Relaxed structures from a DFT study of the Al-terminated θ-CuAl2(110) / 3.3 Cl atoms per nm² / Al2-terminated θ-CuAl2(110) junction

They can include metastable forms and reference structures, such as a clean host or a free molecule. Learned potentials proposed many of the starting structures, and made any amorphous part.

The stack (Al70Cl2Cu38), relaxed in r2SCAN under constraints:
110
Lattice="8.357 0 0 -4.0471 7.3117 0 0 0 39" pbc="T T F"
Al 3.536 1.273 6.5
Al -0.599 3.71 6.5
Al 3.624 6.147 6.5
Cu 1.425 0.054 7.27
Cu -0.642 1.273 7.27
Cu 5.647 2.492 7.27
Cu 3.58 3.71 7.27
Cu 1.512 4.929 7.27
Cu -0.555 6.147 7.27
Al 5.603 0.054 8.041
Al 1.469 2.492 8.041
Al -2.666 4.929 8.041
Al 0 0 9.392
Al 2.85 0.109 9.392
Al 4.222 2.437 9.392
Al -1.285 2.546 9.392
Al 0.088 4.874 9.392
Al 2.937 4.983 9.392
Al 5.603 0.054 10.744
Al 1.469 2.492 10.744
Al -2.666 4.929 10.744
Cu 1.428 0.052 11.511
Cu -0.637 1.269 11.489
Cu 5.65 2.502 11.492
Cu 3.582 3.71 11.506
Cu 1.513 4.918 11.492
Cu -0.557 6.149 11.497
Al -0.597 3.712 12.247
Al 3.528 1.293 12.282
Al 3.634 6.126 12.278
Al 6.262 1.224 13.521
Al 0.885 6.163 13.549
Al 0.843 1.35 13.578
Al 2.207 3.687 13.65
Al 4.988 3.757 13.634
Al -1.987 6.089 13.611
Al -0.601 3.707 14.925
Al 3.475 1.344 14.997
Al 3.748 6.054 14.992
Cu -0.633 1.207 15.514
Cu -0.527 6.169 15.622
Cu 5.642 2.485 15.707
Cu 1.453 0.05 15.828
Cu 1.562 4.936 15.755
Al 5.63 0.052 16.016
Cu 3.63 3.73 16.02
Al 1.385 2.486 16.475
Al -2.546 4.972 16.607
Al -1.15 2.193 17.607
Al -0.041 4.83 17.624
Al 2.532 4.535 18.142
Al 4.652 2.922 18.162
Al 1.634 0.382 18.262
Cl 4.017 0.788 18.739
Cu 0.69 2.757 19.039
Cl 3.078 6.571 18.973
Cu -1.617 3.9 19.208
Al 0.532 5.123 20.242
Al -2.07 5.947 20.452
Al 2.464 3.203 20.608
Al 0.897 1.026 20.738
Al 5.048 3.59 20.798
Al -0.641 3.169 21.633
Al 3.723 5.759 22.033
Al 3.547 0.945 22.094
Cu 1.544 4.556 22.521
Cu -0.489 5.771 22.482
Cu 7.75 0.876 22.665
Cu 5.691 2.104 22.688
Cu -2.553 6.981 22.72
Cu 3.628 3.358 22.79
Al 1.601 6.975 23.345
Al 1.432 2.177 23.462
Al 5.848 4.529 23.476
Al 0.172 4.537 24.711
Al 4.275 2.04 24.808
Al -1.21 2.188 24.772
Al 2.973 4.648 24.786
Al 4.375 6.941 24.785
Al -1.115 7.017 24.764
Al 1.535 2.116 26.138
Al 5.76 4.552 26.145
Al 1.62 6.979 26.065
Cu 7.781 0.895 26.863
Cu 5.714 2.114 26.863
Cu 3.647 3.332 26.863
Cu 1.579 4.551 26.863
Cu -0.488 5.77 26.863
Cu -2.555 6.988 26.863
Al 3.603 0.895 27.633
Al -0.532 3.332 27.633
Al 3.69 5.77 27.633
Al 6.356 0.841 28.985
Al 0.849 0.949 28.985
Al 2.222 3.278 28.985
Al 5.071 3.387 28.985
Al -1.913 5.715 28.985
Al 0.937 5.824 28.985
Al 3.603 0.895 30.336
Al -0.532 3.332 30.336
Al 3.69 5.77 30.336
Cu 7.781 0.895 31.107
Cu 5.714 2.114 31.107
Cu 3.647 3.332 31.107
Cu 1.579 4.551 31.107
Cu -0.488 5.77 31.107
Cu -2.555 6.988 31.107
Al 1.535 2.114 31.877
Al 5.758 4.551 31.877
Al 1.623 6.988 31.877

The stack (Al70Cl2Cu38), relaxed in r2SCAN under constraints:
110
Lattice="8.357 0 0 -4.0471 7.3117 0 0 0 39" pbc="T T F"
Al 3.536 1.273 6.5
Al -0.599 3.71 6.5
Al 3.624 6.147 6.5
Cu 1.425 0.054 7.27
Cu -0.642 1.273 7.27
Cu 5.647 2.492 7.27
Cu 3.58 3.71 7.27
Cu 1.512 4.929 7.27
Cu -0.555 6.147 7.27
Al 5.603 0.054 8.041
Al 1.469 2.492 8.041
Al -2.666 4.929 8.041
Al 0 0 9.392
Al 2.85 0.109 9.392
Al 4.222 2.437 9.392
Al -1.285 2.546 9.392
Al 0.088 4.874 9.392
Al 2.937 4.983 9.392
Al 5.603 0.054 10.744
Al 1.469 2.492 10.744
Al -2.666 4.929 10.744
Cu 1.424 0.056 11.506
Cu -0.643 1.277 11.495
Cu 5.649 2.497 11.486
Cu 3.571 3.706 11.506
Cu 1.509 4.93 11.497
Cu -0.553 6.146 11.488
Al 3.538 1.27 12.237
Al 3.618 6.146 12.241
Al -0.6 3.72 12.263
Al 6.28 1.209 13.577
Al 0.798 1.341 13.585
Al 2.155 3.68 13.62
Al 4.989 3.778 13.581
Al -1.971 6.089 13.589
Al 0.854 6.184 13.616
Al 3.539 1.272 14.891
Al 3.591 6.149 14.934
Al -0.61 3.729 14.952
Cu 1.389 0.023 15.714
Cu -0.633 1.306 15.678
Cu 5.642 2.506 15.659
Cu -0.577 6.178 15.741
Cu 3.607 3.719 15.77
Cu 1.488 4.903 15.784
Al 5.601 0.113 16.324
Al 1.504 2.455 16.309
Al -2.658 4.921 16.466
Al -0.014 0.038 17.8
Al 2.986 4.995 17.838
Al 2.72 0.221 17.884
Al 4.216 2.372 17.854
Al 0.275 5.376 17.929
Cl -1.495 4.002 18.437
Al 5.959 0.042 18.904
Cl 1.139 2.665 19.717
Cu 1.589 5.109 20.067
Cu 7.66 1.181 20.163
Al 4.01 4.398 20.285
Al -3.016 6.66 20.272
Al 5.105 1.909 20.435
Al -0.291 6.851 20.355
Al 2.372 1.963 21.695
Al 2.522 6.821 21.693
Al -1.775 4.419 21.834
Cu 0.303 0.701 22.443
Cu 6.615 1.974 22.414
Cu 2.467 4.406 22.408
Cu 0.385 5.573 22.396
Cu -1.67 6.854 22.436
Cu 4.486 3.151 22.454
Al 4.512 0.706 23.204
Al 0.351 3.165 23.188
Al 4.547 5.616 23.267
Al 7.223 0.69 24.546
Al 5.941 3.23 24.545
Al -1.039 5.557 24.54
Al 1.8 5.662 24.535
Al 1.713 0.797 24.552
Al 3.077 3.125 24.555
Al 4.471 0.744 25.903
Al 0.334 3.18 25.883
Al 4.549 5.621 25.918
Cu 0.285 0.746 26.641
Cu 6.575 1.964 26.641
Cu 4.507 3.183 26.641
Cu 2.44 4.402 26.641
Cu 0.373 5.62 26.641
Cu -1.695 6.839 26.641
Al 2.396 1.964 27.412
Al -1.738 4.402 27.412
Al 2.484 6.839 27.412
Al 5.15 1.91 28.763
Al -0.357 2.019 28.763
Al 1.015 4.347 28.763
Al 3.865 4.456 28.763
Al -3.12 6.785 28.763
Al -0.27 6.893 28.763
Al 2.396 1.964 30.115
Al -1.738 4.402 30.115
Al 2.484 6.839 30.115
Cu 0.285 0.746 30.885
Cu 6.575 1.964 30.885
Cu 4.507 3.183 30.885
Cu 2.44 4.402 30.885
Cu 0.373 5.62 30.885
Cu -1.695 6.839 30.885
Al 4.464 0.746 31.655
Al 0.329 3.183 31.655
Al 4.551 5.62 31.655

The stack (Al70Cl2Cu38), relaxed in r2SCAN under constraints:
110
Lattice="8.357 0 0 -4.0471 7.3117 0 0 0 39" pbc="T T F"
Al 3.536 1.273 6.5
Al -0.599 3.71 6.5
Al 3.624 6.147 6.5
Cu 1.425 0.054 7.27
Cu -0.642 1.273 7.27
Cu 5.647 2.492 7.27
Cu 3.58 3.71 7.27
Cu 1.512 4.929 7.27
Cu -0.555 6.147 7.27
Al 5.603 0.054 8.041
Al 1.469 2.492 8.041
Al -2.666 4.929 8.041
Al 0 0 9.392
Al 2.85 0.109 9.392
Al 4.222 2.437 9.392
Al -1.285 2.546 9.392
Al 0.088 4.874 9.392
Al 2.937 4.983 9.392
Al 5.603 0.054 10.744
Al 1.469 2.492 10.744
Al -2.666 4.929 10.744
Cu 1.423 0.054 11.507
Cu -0.637 1.27 11.491
Cu 5.651 2.496 11.501
Cu 3.579 3.712 11.507
Cu 1.518 4.926 11.491
Cu -0.557 6.142 11.501
Al 3.53 1.276 12.227
Al -0.585 3.702 12.239
Al 3.63 6.143 12.273
Al 6.309 1.206 13.564
Al 0.779 1.32 13.625
Al 2.16 3.662 13.625
Al 4.99 3.782 13.591
Al -2.003 6.097 13.592
Al 0.89 6.19 13.565
Al 3.452 1.321 14.905
Al -0.534 3.672 14.892
Al 3.635 6.14 14.956
Cu 5.625 2.478 15.614
Cu -0.554 6.172 15.616
Cu -0.663 1.225 15.738
Cu 1.544 4.969 15.739
Cu 1.399 0.032 15.821
Cu 3.586 3.743 15.82
Al 5.547 0.087 16.195
Al -2.59 4.883 16.257
Al 1.424 2.517 16.476
Al -1.344 2.637 17.648
Al -0.021 4.881 17.651
Al 2.936 0.043 17.79
Al 4.321 2.393 17.788
Al 0.306 0.561 18.038
Al 2.593 4.442 18.038
Cl 3.025 6.5 19.027
Cu 0.651 2.968 19.09
Cu 4.05 0.973 19.683
Cl -2.596 4.885 19.82
Al 6.107 2.401 20.179
Al -0.256 5.796 20.178
Al 1.654 0.847 20.344
Al 2.993 3.126 20.342
Al 0.446 3.09 21.617
Al 4.664 0.605 21.954
Al 4.717 5.498 21.951
Cu 0.434 0.616 22.492
Cu 6.761 1.891 22.498
Cu 4.649 3.06 22.499
Cu 2.605 4.299 22.492
Cu 0.506 5.458 22.496
Cu -1.539 6.739 22.498
Al 2.645 6.72 23.243
Al 2.51 1.873 23.255
Al -1.573 4.28 23.286
Al 5.327 1.789 24.618
Al -0.18 1.888 24.613
Al 1.193 4.22 24.613
Al 4.021 4.328 24.636
Al -2.954 6.674 24.635
Al -0.1 6.76 24.618
Al 2.576 1.833 25.97
Al -1.553 4.267 25.971
Al 2.656 6.712 25.951
Cu 0.466 0.614 26.722
Cu 6.756 1.832 26.722
Cu 4.688 3.051 26.722
Cu 2.621 4.27 26.722
Cu 0.554 5.488 26.722
Cu -1.514 6.707 26.722
Al 4.645 0.614 27.492
Al 0.51 3.051 27.492
Al 4.732 5.488 27.492
Al 7.398 0.559 28.843
Al 1.891 0.668 28.843
Al 3.264 2.997 28.843
Al 6.113 3.105 28.843
Al -0.871 5.434 28.843
Al 1.979 5.543 28.843
Al 4.645 0.614 30.195
Al 0.51 3.051 30.195
Al 4.732 5.488 30.195
Cu 0.466 0.614 30.965
Cu 6.756 1.832 30.965
Cu 4.688 3.051 30.965
Cu 2.621 4.27 30.965
Cu 0.554 5.488 30.965
Cu -1.514 6.707 30.965
Al 2.577 1.832 31.736
Al -1.557 4.27 31.736
Al 2.665 6.707 31.736

The stack (Al68Cl2Cu37), relaxed in r2SCAN under constraints:
107
Lattice="8.357 0 0 -4.0471 7.3117 0 0 0 39" pbc="T T F"
Al 3.536 1.273 6.5
Al -0.599 3.71 6.5
Al 3.624 6.147 6.5
Cu 1.425 0.054 7.27
Cu -0.642 1.273 7.27
Cu 5.647 2.492 7.27
Cu 3.58 3.71 7.27
Cu 1.512 4.929 7.27
Cu -0.555 6.147 7.27
Al 5.603 0.054 8.041
Al 1.469 2.492 8.041
Al -2.666 4.929 8.041
Al 0 0 9.392
Al 2.85 0.109 9.392
Al 4.222 2.437 9.392
Al -1.285 2.546 9.392
Al 0.088 4.874 9.392
Al 2.937 4.983 9.392
Al 5.603 0.054 10.744
Al 1.469 2.492 10.744
Al -2.666 4.929 10.744
Cu 1.437 0.071 11.494
Cu -0.641 1.264 11.513
Cu 5.627 2.464 11.508
Cu 3.575 3.689 11.518
Cu 1.526 4.935 11.513
Cu -0.54 6.174 11.505
Al -0.604 3.713 12.075
Al 3.634 6.143 12.195
Al 3.524 1.272 12.348
Al 6.331 1.238 13.623
Al 0.821 1.269 13.639
Al 2.195 3.635 13.635
Al 4.999 3.741 13.633
Al -1.986 6.068 13.562
Al 0.874 6.189 13.607
Al -0.502 3.585 14.676
Al 3.718 6.077 14.815
Al 3.527 1.345 15.059
Cu 5.746 2.596 15.73
Cu 1.502 4.878 15.697
Cu -0.57 1.293 15.791
Cu -2.633 7.279 15.779
Cu 3.603 3.713 15.854
Al -0.627 6.068 15.948
Al 5.662 0.109 16.109
Al 1.565 2.436 16.657
Al 5.546 4.874 16.864
Cu -0.611 3.699 17.14
Cu 3.474 6.266 17.352
Al 0.919 5.392 18.05
Al 7.646 1.269 18.236
Al 3.283 3.873 18.334
Cl 5.387 1.889 18.911
Cl 2.667 0.006 19.058
Al 0.948 3.032 19.407
Al -1.728 3.817 19.425
Al -3.285 5.965 19.403
Al 2.458 6.298 19.797
Al 3.769 3.81 20.994
Al -0.258 6.342 21.02
Al -0.359 1.335 21.077
Cu -0.305 3.844 21.561
Cu -2.384 5.013 21.59
Cu 3.919 6.243 21.727
Cu 5.862 0.175 21.833
Cu 1.726 2.577 21.762
Cu 3.81 1.414 21.889
Al 1.712 0.143 22.51
Al 5.924 2.633 22.459
Al 1.777 5.01 22.554
Al 0.275 2.563 23.83
Al -1.024 5.029 23.799
Al 4.557 4.999 23.83
Al 4.416 0.028 23.895
Al 7.315 0.208 23.873
Al 3.124 2.711 23.89
Al 1.663 0.153 25.201
Al 5.896 2.61 25.186
Al 1.766 5.03 25.236
Cu 5.848 0.16 25.952
Cu 3.78 1.379 25.952
Cu 1.713 2.598 25.952
Cu -0.354 3.816 25.952
Cu -2.422 5.035 25.952
Cu 3.868 6.253 25.952
Al -0.398 1.379 26.722
Al 3.824 3.816 26.722
Al -0.31 6.253 26.722
Al 2.356 1.325 28.074
Al 5.205 1.433 28.074
Al -1.779 3.762 28.074
Al 1.071 3.87 28.074
Al 2.443 6.199 28.074
Al -3.064 6.308 28.074
Al -0.398 1.379 29.425
Al 3.824 3.816 29.425
Al -0.31 6.253 29.425
Cu 5.848 0.16 30.195
Cu 3.78 1.379 30.195
Cu 1.713 2.598 30.195
Cu -0.354 3.816 30.195
Cu -2.422 5.035 30.195
Cu 3.868 6.253 30.195
Al 1.669 0.16 30.966
Al 5.892 2.598 30.966
Al 1.757 5.035 30.966

The stack (Al64Cl2Cu35), relaxed in r2SCAN under constraints:
101
Lattice="8.357 0 0 -4.0471 7.3117 0 0 0 39" pbc="T T F"
Al 3.536 1.273 6.5
Al -0.599 3.71 6.5
Al 3.624 6.147 6.5
Cu 1.425 0.054 7.27
Cu -0.642 1.273 7.27
Cu 5.647 2.492 7.27
Cu 3.58 3.71 7.27
Cu 1.512 4.929 7.27
Cu -0.555 6.147 7.27
Al 5.603 0.054 8.041
Al 1.469 2.492 8.041
Al -2.666 4.929 8.041
Al 0 0 9.392
Al 2.85 0.109 9.392
Al 4.222 2.437 9.392
Al -1.285 2.546 9.392
Al 0.088 4.874 9.392
Al 2.937 4.983 9.392
Al 5.603 0.054 10.744
Al 1.469 2.492 10.744
Al -2.666 4.929 10.744
Cu 1.421 0.067 11.503
Cu -0.65 1.266 11.506
Cu 5.647 2.49 11.462
Cu 3.588 3.717 11.522
Cu 1.521 4.913 11.518
Cu -0.554 6.15 11.468
Al 3.543 1.273 12.166
Al -0.621 3.711 12.168
Al 3.631 6.151 12.285
Al 0.895 6.233 13.541
Al 6.308 1.235 13.616
Al 2.198 3.583 13.645
Al 5.077 3.793 13.584
Al -1.96 6.158 13.601
Al 0.736 1.263 13.663
Al -0.575 3.679 14.829
Al 3.646 1.283 14.85
Al 3.771 6.25 15.042
Cu -0.518 6.141 15.542
Cu 1.598 4.973 15.612
Cu 3.693 3.847 15.686
Cu -0.651 1.239 15.758
Cu 5.67 2.517 15.759
Al -2.563 5.014 16.441
Al 5.607 0.031 16.495
Cl 2.32 1.332 17.322
Cl 0.523 3.791 17.712
Al 3.056 5.111 17.842
Al 6.965 2.425 17.883
Al 4.319 2.759 17.88
Al -0.755 6.581 17.882
Al 8.244 0.103 17.993
Al 5.555 0.128 19.314
Al -2.706 5.128 19.298
Al 1.381 2.663 19.797
Cu 5.604 2.638 20.032
Cu 3.524 3.857 20.032
Cu -0.711 1.396 20.107
Cu 1.371 0.197 20.212
Cu -0.604 6.302 20.243
Cu 1.473 5.101 20.289
Al 3.542 1.413 20.927
Al 3.587 6.278 20.891
Al -0.735 3.888 20.987
Al 6.241 1.401 22.249
Al 4.924 3.863 22.235
Al 0.689 1.456 22.308
Al 2.126 3.773 22.308
Al -2.068 6.201 22.301
Al 0.818 6.392 22.325
Al 3.492 1.409 23.642
Al 3.558 6.277 23.623
Al -0.684 3.836 23.661
Cu 1.362 0.184 24.386
Cu -0.706 1.402 24.386
Cu 5.584 2.621 24.386
Cu 3.517 3.84 24.386
Cu 1.449 5.058 24.386
Cu -0.618 6.277 24.386
Al 5.54 0.184 25.156
Al 1.405 2.621 25.156
Al -2.729 5.058 25.156
Al -0.063 0.13 26.507
Al 2.787 0.238 26.507
Al 4.159 2.567 26.507
Al -1.348 2.675 26.507
Al 0.024 5.004 26.507
Al 2.874 5.113 26.507
Al 5.54 0.184 27.859
Al 1.405 2.621 27.859
Al -2.729 5.058 27.859
Cu 1.362 0.184 28.629
Cu -0.706 1.402 28.629
Cu 5.584 2.621 28.629
Cu 3.517 3.84 28.629
Cu 1.449 5.058 28.629
Cu -0.618 6.277 28.629
Al 3.473 1.402 29.4
Al -0.662 3.84 29.4
Al 3.56 6.277 29.4

One of the parted halves (Al38Cl2Cu19), relaxed in r2SCAN with the first 21 atoms held:
59
Lattice="8.357 0 0 -4.0471 7.3117 0 0 0 39" pbc="T T F"
Al 3.536 1.273 6.5
Al -0.599 3.71 6.5
Al 3.624 6.147 6.5
Cu 1.425 0.054 7.27
Cu -0.642 1.273 7.27
Cu 5.647 2.492 7.27
Cu 3.58 3.71 7.27
Cu 1.512 4.929 7.27
Cu -0.555 6.147 7.27
Al 5.603 0.054 8.041
Al 1.469 2.492 8.041
Al -2.666 4.929 8.041
Al 0 0 9.392
Al 2.85 0.109 9.392
Al 4.222 2.437 9.392
Al -1.285 2.546 9.392
Al 0.088 4.874 9.392
Al 2.937 4.983 9.392
Al 5.603 0.054 10.744
Al 1.469 2.492 10.744
Al -2.666 4.929 10.744
Cu 1.422 0.055 11.531
Cu -0.639 1.29 11.504
Cu 5.659 2.509 11.514
Cu 3.585 3.722 11.526
Cu 1.498 4.918 11.507
Cu -0.571 6.129 11.514
Al 3.549 1.276 12.1
Al 3.615 6.154 12.141
Al -0.603 3.705 12.272
Al 0.736 1.346 13.646
Al 2.173 3.702 13.649
Al 0.883 6.233 13.596
Al 6.27 1.301 13.659
Al 4.97 3.76 13.691
Al -1.991 6.118 13.67
Al 3.521 1.335 14.696
Al 3.584 6.243 14.785
Al -0.627 3.78 14.898
Cu 1.587 4.971 15.694
Cu -0.476 6.272 15.73
Cu 1.411 0.105 15.789
Cu 7.611 1.283 15.802
Cu 5.506 2.545 15.902
Al 1.338 2.544 16.327
Al -2.479 5.011 16.443
Al 3.56 3.849 16.689
Al 1.542 7.292 16.832
Cu 3.352 1.211 17.078
Cu 3.856 6.304 17.224
Al -0.964 2.978 17.708
Al -0.213 5.448 18.105
Al 1.317 0.396 18.382
Al 5.073 2.077 18.572
Al 2.263 5.208 18.814
Al 7.159 0.537 19.034
Al 2.538 2.653 19.038
Cl -1.542 6.268 19.838
Cl 2.687 6.468 20.822

One of the parted halves (Al31Cu17), relaxed in r2SCAN with the first 21 atoms held:
48
Lattice="8.357 0 0 -4.0471 7.3117 0 0 0 39" pbc="T T F"
Al 3.536 1.273 6.5
Al -0.599 3.71 6.5
Al 3.624 6.147 6.5
Cu 1.425 0.054 7.27
Cu -0.642 1.273 7.27
Cu 5.647 2.492 7.27
Cu 3.58 3.71 7.27
Cu 1.512 4.929 7.27
Cu -0.555 6.147 7.27
Al 5.603 0.054 8.041
Al 1.469 2.492 8.041
Al -2.666 4.929 8.041
Al 0 0 9.392
Al 2.85 0.109 9.392
Al 4.222 2.437 9.392
Al -1.285 2.546 9.392
Al 0.088 4.874 9.392
Al 2.937 4.983 9.392
Al 5.603 0.054 10.744
Al 1.469 2.492 10.744
Al -2.666 4.929 10.744
Cu 1.425 0.054 11.488
Cu -0.645 1.269 11.483
Cu 5.649 2.499 11.486
Cu 3.58 3.71 11.493
Cu 1.511 4.922 11.486
Cu -0.553 6.152 11.482
Al 3.538 1.278 12.26
Al -0.599 3.71 12.264
Al 3.62 6.142 12.26
Al 6.275 1.243 13.569
Al 0.77 1.318 13.574
Al 2.182 3.658 13.589
Al 4.978 3.763 13.59
Al -1.968 6.104 13.574
Al 0.885 6.179 13.567
Al -0.598 3.712 14.936
Al 3.506 1.257 14.962
Al 3.653 6.168 14.96
Cu 1.425 0.056 15.682
Cu -0.681 1.261 15.662
Cu 5.619 2.523 15.689
Cu 1.543 4.902 15.684
Cu -0.517 6.163 15.66
Al 5.603 0.056 16.146
Al 3.58 3.713 16.136
Al 1.351 2.439 16.202
Al -2.547 4.984 16.199

One of the parted halves (Al37Cl2Cu20), relaxed in r2SCAN with the first 27 atoms held:
59
Lattice="8.357 0 0 -4.0471 7.3117 0 0 0 39" pbc="T T F"
Cu 3.791 1.081 25.798
Cu 1.724 2.3 25.798
Cu -0.343 3.519 25.798
Cu -2.411 4.737 25.798
Cu 3.879 5.956 25.798
Cu 1.812 7.174 25.798
Al 5.902 2.3 26.568
Al 1.768 4.737 26.568
Al -2.367 7.174 26.568
Al 0.299 2.246 27.92
Al 3.149 2.354 27.92
Al 4.521 4.683 27.92
Al -0.986 4.792 27.92
Al 0.387 7.12 27.92
Al 3.236 7.229 27.92
Al 5.902 2.3 29.271
Al 1.768 4.737 29.271
Al -2.367 7.174 29.271
Cu 3.791 1.081 30.042
Cu 1.724 2.3 30.042
Cu -0.343 3.519 30.042
Cu -2.411 4.737 30.042
Cu 3.879 5.956 30.042
Cu 1.812 7.174 30.042
Al -0.387 1.081 30.812
Al 3.835 3.519 30.812
Al -0.3 5.956 30.812
Cl 2.398 4.49 15.951
Al 2.645 4.18 18.034
Cl -0.725 5.782 18.097
Al 6.676 1.746 18.154
Cu 4.427 2.456 18.636
Al 0.048 3.646 18.968
Al 4.56 0.112 19.184
Al 3.076 6.642 19.202
Al 2.244 1.867 19.313
Al 4.702 4.588 19.636
Cu -0.103 1.343 20.086
Al 5.926 2.36 20.772
Al 1.808 4.696 20.796
Al -2.398 7.12 21.091
Cu 3.777 1.062 21.43
Cu 1.802 7.165 21.425
Cu -0.315 3.547 21.505
Cu 3.855 5.937 21.601
Cu 1.694 2.275 21.698
Cu -2.392 4.724 21.67
Al 3.837 3.462 22.341
Al -0.254 5.936 22.301
Al -0.452 1.085 22.53
Al 5.185 1.107 23.623
Al 2.381 1 23.713
Al -1.774 3.433 23.698
Al 1.067 3.583 23.709
Al 2.438 5.938 23.687
Al -3.07 6.005 23.719
Al 3.839 3.514 25.044
Al -0.29 5.962 25.016
Al -0.395 1.081 25.138

One of the parted halves (Al36Cu19), relaxed in r2SCAN with the first 21 atoms held:
55
Lattice="8.357 0 0 -4.0471 7.3117 0 0 0 39" pbc="T T F"
Al 3.536 1.273 6.5
Al -0.599 3.71 6.5
Al 3.624 6.147 6.5
Cu 1.425 0.054 7.27
Cu -0.642 1.273 7.27
Cu 5.647 2.492 7.27
Cu 3.58 3.71 7.27
Cu 1.512 4.929 7.27
Cu -0.555 6.147 7.27
Al 5.603 0.054 8.041
Al 1.469 2.492 8.041
Al -2.666 4.929 8.041
Al 0 0 9.392
Al 2.85 0.109 9.392
Al 4.222 2.437 9.392
Al -1.285 2.546 9.392
Al 0.088 4.874 9.392
Al 2.937 4.983 9.392
Al 5.603 0.054 10.744
Al 1.469 2.492 10.744
Al -2.666 4.929 10.744
Cu 1.417 0.052 11.519
Cu -0.643 1.276 11.513
Cu 5.664 2.501 11.529
Cu 3.583 3.716 11.504
Cu 1.497 4.924 11.512
Cu -0.559 6.142 11.503
Al 3.539 1.279 12.118
Al 3.611 6.138 12.155
Al -0.593 3.714 12.26
Al 6.258 1.228 13.648
Al 0.785 1.364 13.625
Al -1.946 6.116 13.618
Al 2.194 3.7 13.661
Al 4.963 3.736 13.654
Al 0.864 6.146 13.68
Al 3.567 1.245 14.748
Al 3.52 6.183 14.758
Al -0.464 3.725 14.871
Cu 1.461 0.13 15.706
Cu -0.7 1.284 15.718
Cu 5.537 2.521 15.849
Cu 1.618 4.852 15.928
Cu -0.483 6.164 15.879
Al -2.652 5.006 16.025
Al 5.64 0.017 16.648
Al 1.305 2.411 16.71
Al 3.567 3.72 16.938
Cu 3.484 1.202 17.167
Cu 3.817 6.217 17.17
Al -0.838 3.76 17.552
Al 7.687 1.132 18.33
Al -2.291 7.21 18.27
Al 5.267 2.184 18.535
Al 5.287 4.795 18.821

One of the parted halves (Al32Cl2Cu18), relaxed in r2SCAN with the first 27 atoms held:
52
Lattice="8.357 0 0 -4.0471 7.3117 0 0 0 39" pbc="T T F"
Cu 3.791 1.081 25.798
Cu 1.724 2.3 25.798
Cu -0.343 3.519 25.798
Cu -2.411 4.737 25.798
Cu 3.879 5.956 25.798
Cu 1.812 7.174 25.798
Al 5.902 2.3 26.568
Al 1.768 4.737 26.568
Al -2.367 7.174 26.568
Al 0.299 2.246 27.92
Al 3.149 2.354 27.92
Al 4.521 4.683 27.92
Al -0.986 4.792 27.92
Al 0.387 7.12 27.92
Al 3.236 7.229 27.92
Al 5.902 2.3 29.271
Al 1.768 4.737 29.271
Al -2.367 7.174 29.271
Cu 3.791 1.081 30.042
Cu 1.724 2.3 30.042
Cu -0.343 3.519 30.042
Cu -2.411 4.737 30.042
Cu 3.879 5.956 30.042
Cu 1.812 7.174 30.042
Al -0.387 1.081 30.812
Al 3.835 3.519 30.812
Al -0.3 5.956 30.812
Cl 0.519 3.377 17.8
Cl 1.937 0.316 18.512
Al 1.888 2.517 19.177
Al 4.043 3.812 19.922
Al -2.355 7.196 20.807
Al 5.938 2.279 21.077
Al 1.754 4.76 21.144
Cu -2.43 4.73 21.484
Cu 3.883 5.919 21.493
Cu 3.803 1.149 21.593
Cu 1.729 2.304 21.599
Cu -0.336 3.518 21.599
Cu 1.808 7.186 21.614
Al -0.333 1.025 22.218
Al -0.371 6.014 22.189
Al 3.832 3.519 22.595
Al 2.351 1.026 23.699
Al 5.213 1.138 23.716
Al -1.759 3.518 23.685
Al 1.092 3.559 23.717
Al 2.491 5.925 23.701
Al -3.066 5.983 23.672
Al -0.381 1.077 24.986
Al -0.313 5.961 24.973
Al 3.836 3.524 25.171

One of the parted halves (Al38Cl2Cu19), relaxed in r2SCAN with the first 21 atoms held:
59
Lattice="8.357 0 0 -4.0471 7.3117 0 0 0 39" pbc="T T F"
Al 3.536 1.273 6.5
Al -0.599 3.71 6.5
Al 3.624 6.147 6.5
Cu 1.425 0.054 7.27
Cu -0.642 1.273 7.27
Cu 5.647 2.492 7.27
Cu 3.58 3.71 7.27
Cu 1.512 4.929 7.27
Cu -0.555 6.147 7.27
Al 5.603 0.054 8.041
Al 1.469 2.492 8.041
Al -2.666 4.929 8.041
Al 0 0 9.392
Al 2.85 0.109 9.392
Al 4.222 2.437 9.392
Al -1.285 2.546 9.392
Al 0.088 4.874 9.392
Al 2.937 4.983 9.392
Al 5.603 0.054 10.744
Al 1.469 2.492 10.744
Al -2.666 4.929 10.744
Cu 1.422 0.059 11.499
Cu -0.649 1.295 11.512
Cu 5.653 2.502 11.519
Cu 3.579 3.707 11.522
Cu 1.498 4.919 11.51
Cu -0.559 6.14 11.518
Al 3.551 1.266 12.137
Al 3.613 6.153 12.104
Al -0.611 3.717 12.29
Al 0.738 1.297 13.592
Al 2.164 3.717 13.629
Al -1.976 6.097 13.624
Al 0.844 6.212 13.643
Al 6.264 1.276 13.675
Al 4.986 3.757 13.661
Al 3.569 1.216 14.729
Al 3.55 6.231 14.71
Al -0.768 3.859 14.946
Cu -2.655 7.28 15.689
Cu 7.658 1.223 15.825
Cu 1.53 4.997 15.778
Al 1.36 2.5 15.938
Cu 5.62 2.552 15.905
Cu -0.553 6.21 15.913
Al 3.622 3.827 16.178
Al 5.533 0.105 16.658
Cu 3.282 1.359 17.119
Al -2.392 4.883 17.085
Cu 3.756 6.225 17.146
Al -0.725 2.733 17.888
Al 1.041 0.65 18.032
Al 0.228 5.17 18.07
Al 5.046 2.366 18.52
Al 2.053 3.075 18.532
Al 6.935 0.354 18.987
Al 3.91 4.784 19.085
Cl -0.056 6.081 20.018
Cl 3.456 6.256 20.832
